Relaxed structures from a DFT study of these cases:
- MoCl5 adsorbed on a full inhibitor layer of 1-octanethiol (bound by OctSH + OH* → C8H17S* + H2O; 4.5 per nm²) on amorphous Al2O3 with 7.2 OH per nm²
- the reaction [C8H17S]* + MoCl5 → Cl* + [C8H17S]MoCl4 at a full inhibitor layer of 1-octanethiol (bound by OctSH + OH* → C8H17S* + H2O; 4.5 per nm²) on amorphous Al2O3 with 7.2 OH per nm²
- the reaction O-H* + MoCl5 → O-MoCl4* + HCl at a full inhibitor layer of 1-octanethiol (bound by OctSH + OH* → C8H17S* + H2O; 4.5 per nm²) on amorphous Al2O3 with 7.2 OH per nm²
- the reaction MoCl5 → MoCl4* + Cl* at a full inhibitor layer of 1-octanethiol (bound by OctSH + OH* → C8H17S* + H2O; 4.5 per nm²) on amorphous Al2O3 with 7.2 OH per nm²
- MoCl5 adsorbed on a full inhibitor layer of 1-octanethiol (bound by OctSH + OH* → C8H17S* + H2O; 4.5 per nm²), less one molecule per cell, on amorphous Al2O3 with 7.2 OH per nm²
- the reaction [C8H17S]* + MoCl5 → Cl* + [C8H17S]MoCl4 at a full inhibitor layer of 1-octanethiol (bound by OctSH + OH* → C8H17S* + H2O; 4.5 per nm²), less one molecule per cell, on amorphous Al2O3 with 7.2 OH per nm²
- the reaction MoCl5 → MoCl4* + Cl* at a full inhibitor layer of 1-octanethiol (bound by OctSH + OH* → C8H17S* + H2O; 4.5 per nm²), less one molecule per cell, on amorphous Al2O3 with 7.2 OH per nm²
- the reaction O-H* + MoCl5 → O-MoCl4* + HCl at a full inhibitor layer of 1-octanethiol (bound by OctSH + OH* → C8H17S* + H2O; 4.5 per nm²), less one molecule per cell, on amorphous Al2O3 with 7.2 OH per nm²

They can include metastable forms and reference structures, such as a clean host or a free molecule. Learned potentials proposed many of the starting structures, and made any amorphous part.

A slab (Al36C40Cl5H94MoO56S5, net moment 1 μB), relaxed in r2SCAN+rVV10 with the first 52 atoms held:
237
Lattice="10.3634 0 0 -0.0736 10.699 0 0 0 37.5" pbc="T T F"
H 0.559 4.656 6
H 9.607 0.713 6.199
H 5.632 10.403 6.731
O 0.467 5.129 6.829
O 9.748 10.666 6.761
H 9.216 6.821 7.071
O 5.081 10.394 7.52
H 5.85 3.325 7.611
H 1.074 0.032 7.696
O 8.667 6.339 7.703
O 9.895 2.857 7.856
O 7.309 9.059 7.923
O 7.394 1.112 8.008
O 5.21 2.731 8.013
O 2.407 3.369 8.13
Al 9.449 4.684 8.081
Al 1.776 5.05 8.104
O 2.843 6.349 8.106
Al 8.641 10.293 8.097
O 1.708 0.529 8.281
Al 1.059 2.227 8.485
Al 5.694 1.061 8.626
O 7.882 4.029 8.639
O 9.609 8.793 8.656
Al 8.473 2.212 8.85
Al 5.698 9.097 8.78
Al 8.071 7.672 8.858
O 3.776 9.044 9.201
Al 3.864 3.176 9.336
O 0.419 4.942 9.326
O 9.387 0.712 9.424
Al 3.141 7.388 9.432
O 4.031 1.361 9.509
O 6.329 7.542 9.528
Al 2.936 10.63 9.5
O 5.972 10.427 9.972
Al 6.879 4.149 10.114
O 0.801 2.328 10.245
O 5.134 4.168 10.174
Al 10.305 8.272 10.16
O 1.593 7.613 10.329
O 9.011 7.104 10.36
O 7.605 2.534 10.503
O 2.728 4.054 10.619
Al 0.226 0.58 10.739
O 4.096 6.629 10.674
Al 0.954 4.024 10.782
O 1.936 10.629 10.955
O 7.274 5.504 11.122
Al 5.875 6.843 11.183
O 9.971 9.604 11.252
Al 4.009 4.947 11.604
Al 5.871 10.147 11.649
Al 8.89 5.905 11.682
O 10.048 4.527 11.907
Al 8.046 1.878 12.091
Al 1.999 7.26 12.078
O 9.724 1.267 12.216
O 6.396 8.501 12.154
O 6.835 0.676 12.532
O 2.461 5.629 12.582
O 5.246 5.967 12.636
O 4.43 10.574 12.647
O 0.35 7.46 12.738
Al 2.581 10.429 12.682
O 4.496 3.622 12.808
Al 10.1 9.12 12.903
O 2.815 8.55 13.018
O 7.68 3.213 13.177
O 2.361 1.434 13.375
O 8.617 5.909 13.43
O 0.919 10.215 13.529
Al 0.409 1.227 13.712
Al 6.061 3.521 13.773
Al 9.524 4.311 13.788
Al 3.567 2.572 13.862
Al 7.041 8.572 13.878
O 8.806 8.56 13.928
Al 5.63 0.434 14.015
O 0.138 2.886 14.225
Al 2.165 5.359 14.309
Al 5.16 6.247 14.348
Al 9.728 6.95 14.434
O 5.195 2.055 14.517
O 0.472 5.515 14.598
O 6.871 10.172 14.725
O 6.042 7.597 14.841
Al 2.956 8.262 14.792
O 2.759 3.779 14.919
O 3.433 6.537 14.875
O 6.08 4.841 14.987
O 9.564 0.802 15.083
O 8.687 4.007 15.464
H 2.186 3.472 15.683
S 4.161 9.94 15.742
Al 9.567 2.504 15.816
Al 8.196 10.566 15.837
H 2.15 0.457 15.899
Al 7.561 5.226 15.941
O 8.585 6.688 15.903
S 0.95 8.316 15.905
H 8.345 7.552 16.334
C 3.033 0.383 16.533
H 3.548 1.349 16.544
O 8.43 9.155 16.834
H 1.21 6.158 16.93
S 7.726 1.58 17.267
S 0.91 2.7 17.261
C 1.244 7.173 17.332
H 9.255 9.138 17.327
Cl 3.942 4.847 17.638
H 2.26 7.36 17.688
H 1.563 0 18.017
C 2.578 10.66 17.953
Cl 7.195 4.895 18.071
H 9.581 7.233 18.114
H 2.864 9.616 18.123
H 0.201 4.778 18.217
S 5.333 7.647 18.241
C 0.246 7.297 18.48
C 0.204 3.754 18.579
H 6.182 9.8 18.578
H 9.525 3.467 18.718
C 8.524 1.004 18.841
H 9.59 1.237 18.779
H 3.007 1.886 18.834
H 8.339 10.618 18.884
H 0.264 9.422 19.003
C 3.227 0.839 19.055
H 4.321 0.77 19.067
H 0.382 6.386 19.063
C 6.097 8.948 19.258
Mo 5.003 5.738 19.473
C 0.431 8.444 19.466
H 7.109 8.592 19.469
H 2.032 3.848 19.713
H 1.479 8.446 19.783
H 7.833 2.742 19.914
C 0.975 3.61 19.878
C 7.857 1.657 20.04
H 6.809 1.344 20.072
H 0.944 2.562 20.19
H 1.54 0.625 20.347
C 2.625 0.468 20.409
Cl 5.146 3.576 20.39
H 4.833 10.237 20.395
H 8.902 8.705 20.487
C 5.305 9.269 20.527
H 4.483 8.56 20.624
H 2.673 10.094 20.59
H 0.568 5.54 20.725
Cl 3.238 6.34 20.722
C 9.898 8.301 20.703
Cl 6.765 6.257 20.86
H 9.737 7.241 20.926
C 0.419 4.49 20.989
H 9.698 4.354 21.075
H 8.646 0.195 21.392
C 8.533 1.283 21.357
H 9.55 1.695 21.388
H 3.103 2.315 21.395
C 3.179 1.244 21.595
H 4.255 1.049 21.695
H 0.287 10.041 21.725
H 6.873 8.552 21.846
C 6.069 9.288 21.849
C 0.103 8.985 21.941
H 7.769 3.839 22.039
H 6.537 10.263 21.994
H 2.166 4.165 22.202
H 1.09 8.553 22.161
C 1.082 4.252 22.339
H 6.682 1.551 22.428
C 7.749 1.751 22.587
H 0.751 3.292 22.753
C 2.489 0.939 22.916
H 1.44 1.254 22.853
C 7.91 3.225 22.934
H 1.207 6.307 22.935
H 4.772 7.963 22.932
H 4.232 9.631 22.904
C 5.123 9.001 23.009
H 8.603 9.323 22.968
H 2.385 10.557 23.094
C 9.581 8.877 23.177
H 8.934 3.404 23.284
C 0.8 5.368 23.333
H 10.081 5.523 23.418
H 9.389 7.82 23.406
H 8.045 1.15 23.456
H 5.909 3.661 23.567
H 7.271 5.785 23.704
H 3.271 2.697 23.869
C 6.919 3.683 23.996
C 3.156 1.631 24.098
H 4.174 1.239 24.214
H 0.008 10.617 24.151
C 5.73 9.235 24.381
C 10.187 9.565 24.394
H 6.11 10.264 24.434
C 7.209 5.077 24.54
H 6.6 8.582 24.518
H 2.446 4.826 24.61
H 0.807 9.129 24.6
C 1.391 5.111 24.712
H 6.915 2.968 24.83
H 8.196 5.079 25.018
H 5.174 5.617 25.051
H 0.889 4.248 25.169
H 1.827 7.153 25.197
H 1.373 1.873 25.306
H 3.833 9.603 25.321
C 2.384 1.469 25.401
C 6.154 5.547 25.532
H 4.414 7.962 25.515
C 4.736 9.01 25.513
H 8.373 10.017 25.493
C 1.287 6.31 25.644
C 9.315 9.483 25.638
H 2.286 0.415 25.675
H 0.239 6.624 25.713
H 6.393 6.528 25.946
H 9.067 8.446 25.882
H 2.873 1.987 26.228
H 6.062 4.846 26.366
H 9.814 9.919 26.506
C 5.291 9.375 26.883
H 5.565 10.437 26.885
H 2.896 5.765 26.99
C 1.837 6.032 27.036
H 6.222 8.822 27.056
H 1.307 5.201 27.507
H 1.741 6.903 27.687
H 3.371 9.636 27.856
C 4.307 9.092 28.01
H 4.065 8.028 28.055
H 4.707 9.385 28.982

A slab (Al36C32ClH77O56S4), relaxed in r2SCAN+rVV10 with the first 52 atoms held:
206
Lattice="10.3634 0 0 -0.0736 10.699 0 0 0 37.5" pbc="T T F"
H 0.559 4.656 6
H 9.607 0.713 6.199
H 5.632 10.403 6.731
O 0.467 5.129 6.829
O 9.748 10.666 6.761
H 9.216 6.821 7.071
O 5.081 10.394 7.52
H 5.85 3.325 7.611
H 1.074 0.032 7.696
O 8.667 6.339 7.703
O 9.895 2.857 7.856
O 7.309 9.059 7.923
O 7.394 1.112 8.008
O 5.21 2.731 8.013
O 2.407 3.369 8.13
Al 9.449 4.684 8.081
Al 1.776 5.05 8.104
O 2.843 6.349 8.106
Al 8.641 10.293 8.097
O 1.708 0.529 8.281
Al 1.059 2.227 8.485
Al 5.694 1.061 8.626
O 7.882 4.029 8.639
O 9.609 8.793 8.656
Al 8.473 2.212 8.85
Al 5.698 9.097 8.78
Al 8.071 7.672 8.858
O 3.776 9.044 9.201
Al 3.864 3.176 9.336
O 0.419 4.942 9.326
O 9.387 0.712 9.424
Al 3.141 7.388 9.432
O 4.031 1.361 9.509
O 6.329 7.542 9.528
Al 2.936 10.63 9.5
O 5.972 10.427 9.972
Al 6.879 4.149 10.114
O 0.801 2.328 10.245
O 5.134 4.168 10.174
Al 10.305 8.272 10.16
O 1.593 7.613 10.329
O 9.011 7.104 10.36
O 7.605 2.534 10.503
O 2.728 4.054 10.619
Al 0.226 0.58 10.739
O 4.096 6.629 10.674
Al 0.954 4.024 10.782
O 1.936 10.629 10.955
O 7.274 5.504 11.122
Al 5.875 6.843 11.183
O 9.971 9.604 11.252
Al 4.009 4.947 11.604
Al 5.869 10.145 11.647
Al 8.892 5.901 11.676
O 10.047 4.524 11.907
Al 8.051 1.878 12.092
Al 2 7.254 12.074
O 9.729 1.266 12.226
O 6.397 8.499 12.15
O 6.827 0.685 12.523
O 2.465 5.624 12.584
O 5.243 5.969 12.629
O 4.424 10.568 12.643
O 0.354 7.461 12.733
Al 2.575 10.428 12.687
O 4.496 3.622 12.815
Al 10.106 9.122 12.902
O 2.816 8.539 13.017
O 7.699 3.204 13.199
O 2.353 1.436 13.389
O 8.616 5.92 13.42
O 0.918 10.216 13.541
Al 0.4 1.233 13.737
Al 6.068 3.505 13.781
Al 9.501 4.323 13.804
Al 3.57 2.565 13.864
Al 7.052 8.553 13.872
O 8.815 8.563 13.923
Al 5.633 0.418 14.008
O 0.109 2.896 14.249
Al 2.168 5.338 14.307
Al 5.175 6.226 14.342
Al 9.737 6.954 14.418
O 5.191 2.036 14.512
O 0.477 5.514 14.585
O 6.885 10.158 14.695
O 6.065 7.571 14.84
Al 2.971 8.228 14.782
O 2.753 3.758 14.943
O 3.447 6.501 14.889
O 6.085 4.825 14.97
O 9.56 0.817 15.112
O 8.688 4.074 15.511
H 2.146 3.393 15.651
S 4.221 9.862 15.724
Al 9.516 2.534 15.83
Al 8.174 10.583 15.834
O 8.622 6.721 15.891
S 0.969 8.29 15.905
H 2.144 0.237 16.045
Al 7.53 5.291 15.984
H 8.384 7.572 16.335
H 3.523 1.278 16.472
C 3.104 0.272 16.561
H 1.012 6.086 16.836
O 8.423 9.222 16.877
S 7.536 1.675 17.089
S 0.89 2.515 17.285
C 1.188 7.066 17.28
H 9.208 9.248 17.43
H 2.229 7.122 17.61
Cl 6.755 5.44 17.975
C 2.874 10.587 18.02
H 9.562 7.259 18.105
H 2.808 9.499 18.1
H 1.02 4.694 18.251
H 1.987 0.289 18.352
C 0.234 7.28 18.452
C 0.656 3.739 18.62
H 0.407 9.428 18.735
H 4.928 10.681 18.72
C 8.087 1.277 18.803
H 9.181 1.26 18.816
H 4.118 1.499 18.814
H 9.953 3.85 18.833
H 7.718 0.277 19.047
C 4.023 0.415 18.959
H 0.329 6.399 19.093
H 7.758 3.32 19.318
C 0.5 8.501 19.317
H 2.466 3.116 19.602
H 6.437 2.269 19.742
C 7.531 2.338 19.736
H 1.543 8.48 19.656
C 1.431 3.357 19.873
H 8.908 8.681 20.216
H 1.005 2.448 20.315
C 3.627 0.124 20.402
H 1.885 5.382 20.417
H 2.568 0.387 20.52
C 9.952 8.571 20.536
H 3.615 9.743 20.594
H 7.496 4.858 20.705
C 1.423 4.501 20.882
H 10.285 10.66 20.937
H 6.762 7.19 21.042
H 0.386 4.785 21.105
H 10.001 7.616 21.076
H 4.412 1.943 21.221
C 8.062 2.242 21.162
H 9.143 2.436 21.165
H 5.466 0.561 21.46
C 4.413 0.873 21.466
H 7.932 1.219 21.536
C -0.03 9.705 21.48
C 7.584 4.689 21.783
H 1.018 9.583 21.781
H 3.185 3.897 21.957
H 6.279 3.009 22.06
C 7.354 3.215 22.105
H 8.609 4.971 22.055
C 6.8 7.08 22.132
C 2.156 4.205 22.182
H 5.576 5.316 22.207
H 7.808 7.385 22.432
H 8.415 9.925 22.435
C 6.597 5.613 22.486
H 4.76 7.738 22.455
H 5.945 9.045 22.521
H 2.582 6.275 22.561
H 1.688 3.353 22.692
C 9.466 9.796 22.726
H 2.761 0.992 22.823
C 5.773 7.997 22.779
C 3.813 0.679 22.852
H 10.004 1.165 23.09
H 7.656 3.016 23.139
C 2.182 5.412 23.112
H 3.728 10.308 23.099
H 9.511 8.844 23.273
H 1.153 5.682 23.388
H 6.666 5.481 23.574
C 9.951 0.229 23.66
H 4.55 2.51 23.7
H 5.799 7.914 23.869
H 0.603 0.038 24.026
H 5.574 1.123 24.005
C 4.527 1.445 23.957
H 4.038 4.946 24.086
C 3.011 5.204 24.371
H 7.992 0.652 24.483
H 3.373 7.294 24.69
C 8.997 0.4 24.834
H 2.625 4.343 24.931
C 3.862 1.261 25.314
H 2.825 1.608 25.286
C 3.04 6.43 25.276
H 8.844 10.177 25.414
H 9.322 1.194 25.51
H 3.846 0.206 25.602
H 2.021 6.661 25.607
H 4.378 1.815 26.1
H 4.976 6.048 26.169
C 3.949 6.252 26.484
H 3.622 5.412 27.102
H 3.964 7.143 27.115

A molecule (C8Cl4H17MoS, net moment 1 μB), relaxed in r2SCAN+rVV10:
31
C8Cl4H17MoS
C 0.864 -0.385 3.502
C -0.216 0.178 2.587
C 0.259 1.403 1.813
C -0.846 2.127 1.044
C -1.616 1.26 0.048
C -0.731 0.606 -1.005
C -1.542 -0.135 -2.058
C -0.699 -0.848 -3.109
S 0.109 -2.335 -2.418
H 1.756 -0.655 2.933
H 0.522 -1.278 4.027
H 1.162 0.351 4.252
H -0.541 -0.6 1.889
H -1.099 0.445 3.179
H 1.063 1.106 1.129
H 0.713 2.111 2.515
H -0.409 2.977 0.51
H -1.558 2.549 1.762
H -2.369 1.882 -0.45
H -2.173 0.483 0.582
H -0.107 1.364 -1.491
H -0.038 -0.091 -0.523
H -2.211 -0.856 -1.577
H -2.187 0.572 -2.592
H 0.054 -0.197 -3.548
H -1.327 -1.256 -3.904
Mo 2.28 -2.166 -1.913
Cl 3.652 -2.865 -3.557
Cl 2.689 -1.43 0.183
Cl 2.089 -4.333 -1.118
Cl 2.457 0.013 -2.693

A slab (Al36C32Cl5H78MoO57S4, net moment 1 μB), relaxed in r2SCAN+rVV10 with the first 52 atoms held:
213
Lattice="10.3634 0 0 -0.0736 10.699 0 0 0 35" pbc="T T F"
H 0.559 4.656 6
H 9.607 0.713 6.199
H 5.632 10.403 6.731
O 0.467 5.129 6.829
O 9.748 10.666 6.761
H 9.216 6.821 7.071
O 5.081 10.394 7.52
H 5.85 3.325 7.611
H 1.074 0.032 7.696
O 8.667 6.339 7.703
O 9.895 2.857 7.856
O 7.309 9.059 7.923
O 7.394 1.112 8.008
O 5.21 2.731 8.013
O 2.407 3.369 8.13
Al 9.449 4.684 8.081
Al 1.776 5.05 8.104
O 2.843 6.349 8.106
Al 8.641 10.293 8.097
O 1.708 0.529 8.281
Al 1.059 2.227 8.485
Al 5.694 1.061 8.626
O 7.882 4.029 8.639
O 9.609 8.793 8.656
Al 8.473 2.212 8.85
Al 5.698 9.097 8.78
Al 8.071 7.672 8.858
O 3.776 9.044 9.201
Al 3.864 3.176 9.336
O 0.419 4.942 9.326
O 9.387 0.712 9.424
Al 3.141 7.388 9.432
O 4.031 1.361 9.509
O 6.329 7.542 9.528
Al 2.936 10.63 9.5
O 5.972 10.427 9.972
Al 6.879 4.149 10.114
O 0.801 2.328 10.245
O 5.134 4.168 10.174
Al 10.305 8.272 10.16
O 1.593 7.613 10.329
O 9.011 7.104 10.36
O 7.605 2.534 10.503
O 2.728 4.054 10.619
Al 0.226 0.58 10.739
O 4.096 6.629 10.674
Al 0.954 4.024 10.781
O 1.936 10.629 10.955
O 7.274 5.504 11.122
Al 5.875 6.843 11.183
O 9.971 9.604 11.252
Al 4.009 4.947 11.604
Al 8.88 5.935 11.711
Al 5.896 10.11 11.655
O 10.064 4.586 11.921
Al 8.044 1.858 12.095
Al 2.005 7.237 12.052
O 9.738 1.3 12.181
O 6.416 8.458 12.207
O 6.892 0.586 12.575
O 2.495 5.624 12.591
O 5.23 6.009 12.638
O 0.343 7.467 12.691
Al 2.575 10.455 12.669
O 4.442 10.524 12.65
O 4.486 3.623 12.82
Al 10.149 9.157 12.9
O 2.772 8.549 12.981
O 7.64 3.172 13.159
O 2.357 1.486 13.293
O 8.653 5.989 13.501
O 0.931 10.277 13.52
Al 0.422 1.297 13.673
Al 6.05 3.444 13.783
Al 9.652 4.412 13.813
Al 3.578 2.548 13.875
Al 7.143 8.475 13.894
Al 5.645 0.35 14.024
O 8.895 8.645 13.987
O 0.18 2.954 14.209
Al 2.266 5.313 14.328
Al 5.172 6.192 14.354
Al 9.957 7.03 14.444
O 5.193 1.972 14.48
O 0.588 5.543 14.549
Al 2.74 8.221 14.741
O 6.803 10.002 14.797
O 9.465 0.924 14.909
O 6.041 4.761 14.937
O 3.469 6.582 14.869
O 6.5 7.2 14.885
O 2.823 3.753 14.975
O 1.025 8.059 15.281
O 8.687 4.187 15.403
Al 7.59 5.618 15.507
S 3.779 10.029 15.534
Al 9.466 2.608 15.74
H 2.253 3.436 15.745
Al 8.261 10.571 15.707
H 0.656 8.735 15.874
O 8.95 6.776 15.951
H 8.813 7.638 16.394
O 9.059 9.354 16.681
S 7.516 1.618 16.952
S 0.857 2.538 17.171
C 4.082 9.959 17.348
H 7.251 8.066 17.529
H 4.776 9.137 17.534
H 4.655 0.207 17.567
H 9.186 9.522 17.618
Cl 4.649 3.199 17.696
S 6.684 5.793 17.844
H 2.092 10.597 17.84
H 2.338 8.839 17.904
Cl 3.225 6.096 18.105
C 2.795 9.81 18.135
C 7.239 7.433 18.417
H 9.108 0.764 18.539
H 9.391 7.112 18.499
C 8.127 1.234 18.634
H 9.753 3.793 18.628
C 0.412 3.415 18.728
H 1.079 4.276 18.812
H 6.93 10.123 19.012
H 8.277 2.202 19.111
H 6.454 7.796 19.08
C 8.577 7.44 19.154
Mo 4.921 4.893 19.25
H 8.778 8.489 19.422
C 7.19 0.397 19.481
H 6.222 0.902 19.57
C 3.056 9.887 19.638
H 0.01 1.582 19.788
H 3.508 0.188 19.886
C 0.565 2.509 19.937
H 3.836 9.168 19.911
H 1.615 2.221 20.026
H 1 10.283 20.093
H 8.615 5.553 20.191
H 1.448 8.586 20.22
C 8.539 6.617 20.436
C 1.789 9.605 20.442
Cl 6.508 3.728 20.482
Cl 3.334 3.967 20.672
Cl 5.022 6.703 20.73
H 8.735 10.454 20.753
C 7.821 0.227 20.859
H 7.555 6.743 20.895
C 0.09 3.157 21.233
H 9.375 3.352 21.17
H 0.217 6.635 21.186
H 8.015 1.225 21.272
H 0.574 4.131 21.364
C 9.583 6.984 21.482
H 6.792 9.101 21.523
H 9.651 8.078 21.564
C 6.929 10.134 21.867
H 5.924 10.569 21.948
C 1.957 9.767 21.951
H 2.454 0.058 22.162
H 3.83 8.717 22.196
H 10.335 1.27 22.256
H 2.415 7.703 22.342
C 0.384 2.271 22.437
H 0.966 9.758 22.423
H 1.468 2.143 22.514
C 2.815 8.692 22.604
H 9.109 5.322 22.766
C 9.198 6.411 22.841
H 8.194 6.775 23.093
H 8.62 9.736 23.135
C 7.606 10.149 23.232
H 7.811 0.494 23.545
H 9.123 3.019 23.626
C 10.192 2.805 23.751
H 0.781 6.353 23.767
H 0.304 3.765 23.985
C 10.15 6.773 23.968
H 10.284 7.863 23.99
H 6.756 8.341 24.029
C 2.891 8.821 24.12
C 6.861 9.393 24.32
H 1.96 1.081 24.434
H 4.607 7.516 24.368
H 3.403 9.755 24.381
H 5.84 9.786 24.405
H 1.879 8.911 24.529
H 3.054 6.713 24.573
H 9.861 0.905 24.707
C 3.599 7.639 24.769
C 0.008 1.851 24.929
C 1.459 1.549 25.287
H 9.532 5.218 25.318
C 9.659 6.305 25.333
H 1.99 2.489 25.476
H 8.661 6.722 25.511
H 8.57 9.084 25.584
C 7.552 9.481 25.675
H 9.869 2.267 25.81
H 3.678 7.757 25.851
H 7.665 10.536 25.951
H 1.221 6.263 26.329
H 0.973 10.391 26.326
C 1.572 0.636 26.5
C 0.23 6.701 26.467
H 6.677 7.684 26.52
H 0.356 7.787 26.51
H 2.612 0.395 26.731
C 6.803 8.74 26.773
H 5.804 9.161 26.914
H 1.129 1.099 27.385
H 10.213 6.372 27.436
H 7.328 8.797 27.727

A slab (Al36C32Cl5H78MoO57S4, net moment 1 μB), relaxed in r2SCAN+rVV10 with the first 52 atoms held:
213
Lattice="10.3634 0 0 -0.0736 10.699 0 0 0 35" pbc="T T F"
H 0.559 4.656 6
H 9.607 0.713 6.199
H 5.632 10.403 6.731
O 0.467 5.129 6.829
O 9.748 10.666 6.761
H 9.216 6.821 7.071
O 5.081 10.394 7.52
H 5.85 3.325 7.611
H 1.074 0.032 7.696
O 8.667 6.339 7.703
O 9.895 2.857 7.856
O 7.309 9.059 7.923
O 7.394 1.112 8.008
O 5.21 2.731 8.013
O 2.407 3.369 8.13
Al 9.449 4.684 8.081
Al 1.776 5.05 8.104
O 2.843 6.349 8.106
Al 8.641 10.293 8.097
O 1.708 0.529 8.281
Al 1.059 2.227 8.485
Al 5.694 1.061 8.626
O 7.882 4.029 8.639
O 9.609 8.793 8.656
Al 8.473 2.212 8.85
Al 5.698 9.097 8.78
Al 8.071 7.672 8.858
O 3.776 9.044 9.201
Al 3.864 3.176 9.336
O 0.419 4.942 9.326
O 9.387 0.712 9.424
Al 3.141 7.388 9.432
O 4.031 1.361 9.509
O 6.329 7.542 9.528
Al 2.936 10.63 9.5
O 5.972 10.427 9.972
Al 6.879 4.149 10.114
O 0.801 2.328 10.245
O 5.134 4.168 10.174
Al 10.305 8.272 10.16
O 1.593 7.613 10.329
O 9.011 7.104 10.36
O 7.605 2.534 10.503
O 2.728 4.054 10.619
Al 0.226 0.58 10.739
O 4.096 6.629 10.674
Al 0.954 4.024 10.781
O 1.936 10.629 10.955
O 7.274 5.504 11.122
Al 5.875 6.843 11.183
O 9.971 9.604 11.252
Al 4.009 4.947 11.604
Al 8.888 5.932 11.7
Al 5.902 10.113 11.656
O 10.051 4.563 11.907
Al 1.996 7.229 12.045
Al 8.058 1.861 12.09
O 9.741 1.278 12.208
O 6.423 8.47 12.219
O 6.89 0.606 12.57
O 2.487 5.619 12.588
O 5.221 6.009 12.641
O 4.444 10.541 12.644
O 0.342 7.459 12.685
Al 2.579 10.446 12.659
O 4.507 3.606 12.796
Al 10.144 9.142 12.903
O 2.776 8.544 12.957
O 7.685 3.186 13.165
O 2.372 1.458 13.342
O 8.655 5.989 13.466
O 0.936 10.259 13.529
Al 0.424 1.28 13.71
Al 6.073 3.455 13.764
Al 9.558 4.381 13.8
Al 3.597 2.55 13.864
Al 7.135 8.484 13.929
Al 5.652 0.361 14.015
O 8.893 8.633 14
O 0.139 2.944 14.205
Al 2.233 5.302 14.316
Al 5.18 6.197 14.361
Al 9.902 6.998 14.443
O 5.211 1.982 14.486
O 0.554 5.518 14.556
Al 2.739 8.211 14.709
O 6.827 10.057 14.815
O 6.038 4.754 14.923
O 3.447 6.564 14.888
O 6.435 7.254 14.921
O 9.543 0.899 15.047
O 2.807 3.738 14.956
O 1.02 8.044 15.262
O 8.67 4.159 15.441
S 3.83 9.959 15.597
H 2.188 3.36 15.675
Al 7.531 5.546 15.745
Al 9.522 2.621 15.793
H 0.671 8.739 15.839
Al 8.247 10.599 15.801
O 8.91 6.754 15.975
H 8.745 7.609 16.43
O 8.884 9.297 16.784
H 0.26 5.078 16.967
H 4.697 8.219 17.032
S 7.622 1.647 17.148
C 4.619 9.304 17.131
H 5.63 9.715 17.129
S 0.91 2.759 17.25
H 2.788 4.952 17.473
H 1.655 7.138 17.556
H 9.031 9.457 17.719
C 0.694 4.51 17.791
S 6.474 5.466 17.773
H 3.885 1.155 17.921
H 6.908 7.825 18.018
C 2.013 5.124 18.23
H 2.768 9.529 18.175
C 3.829 9.729 18.348
C 1.887 6.62 18.496
H -0.026 4.505 18.61
C 6.941 6.965 18.695
C 4.088 0.481 18.763
C 8.271 1.072 18.787
H 9.363 1.109 18.751
H 2.861 6.995 18.828
H 7.946 0.034 18.894
H 5.136 0.644 19.044
H 7.974 6.867 19.045
H 2.365 4.626 19.137
H 10.197 6.748 19.148
H 0.771 9.089 19.079
H 4.121 9.085 19.181
H 8.217 3.893 19.344
C 0.832 6.98 19.536
H 4.965 7.16 19.497
H 2.129 0.707 19.569
H 6.648 2.015 19.832
H 3.265 2.945 19.764
C 3.162 0.806 19.922
C 5.995 7.176 19.87
H 6.218 9.319 19.909
C 7.727 1.88 19.955
C 0.893 8.438 19.959
C 8.373 3.236 20.209
H 9.457 3.11 20.337
H 1.895 8.655 20.347
H 0.965 6.348 20.424
C 3.325 2.182 20.547
H 6.072 6.328 20.558
C 6.256 8.477 20.616
H 9.221 8.724 20.59
H 3.286 0.046 20.704
H 0.067 0.243 20.759
H 7.859 1.262 20.85
H 4.321 2.281 20.998
H 7.272 8.47 21.021
C 10.229 8.811 21.015
H 1.271 2.209 21.141
H 8.203 5.951 21.081
H 6.687 3.979 21.309
H 4.245 8.682 21.36
C 7.77 3.868 21.46
H 1.981 4.537 21.465
C 2.248 2.409 21.599
C 0.074 10.211 21.573
H 5.556 0.174 21.677
C 5.271 8.733 21.749
H 10.276 8.085 21.833
C 8.351 5.213 21.879
H 1.101 10.289 21.942
H 9.435 5.128 22.012
C 2.197 3.788 22.236
H 7.88 3.165 22.296
H 2.36 1.657 22.39
C 5.485 10.076 22.434
H 8.437 10.504 22.35
H 5.346 7.923 22.485
H 3.173 4.056 22.656
C 9.472 10.571 22.69
H 8.127 7.802 22.874
H 6.481 10.09 22.89
H 0.19 3.42 22.961
H 6.624 5.785 23.03
H 9.714 0.89 23.051
H 3.443 10.332 23.077
C 7.712 5.713 23.171
C 1.133 3.838 23.326
Cl 2.344 7.37 23.263
H 4.665 1.837 23.383
H 9.588 9.893 23.538
C 4.452 10.392 23.504
H 0.933 4.856 23.66
C 8.238 7.054 23.666
H 9.317 6.977 23.855
H 7.856 4.959 23.955
C 4.717 1.058 24.154
H 1.438 3.254 24.197
H 4.493 9.619 24.28
H 5.725 1.119 24.579
H 6.457 7.663 24.741
H 2.669 1.271 24.827
C 7.529 7.539 24.922
C 3.681 1.332 25.235
Cl 3.818 5.383 25.286
H 7.927 8.496 25.264
Mo 2.387 7.199 25.513
Cl 1.053 9.095 25.616
H 3.808 2.321 25.677
H 7.638 6.82 25.739
H 3.747 0.591 26.035
Cl 0.804 5.95 26.45
Cl 3.93 8.228 26.766
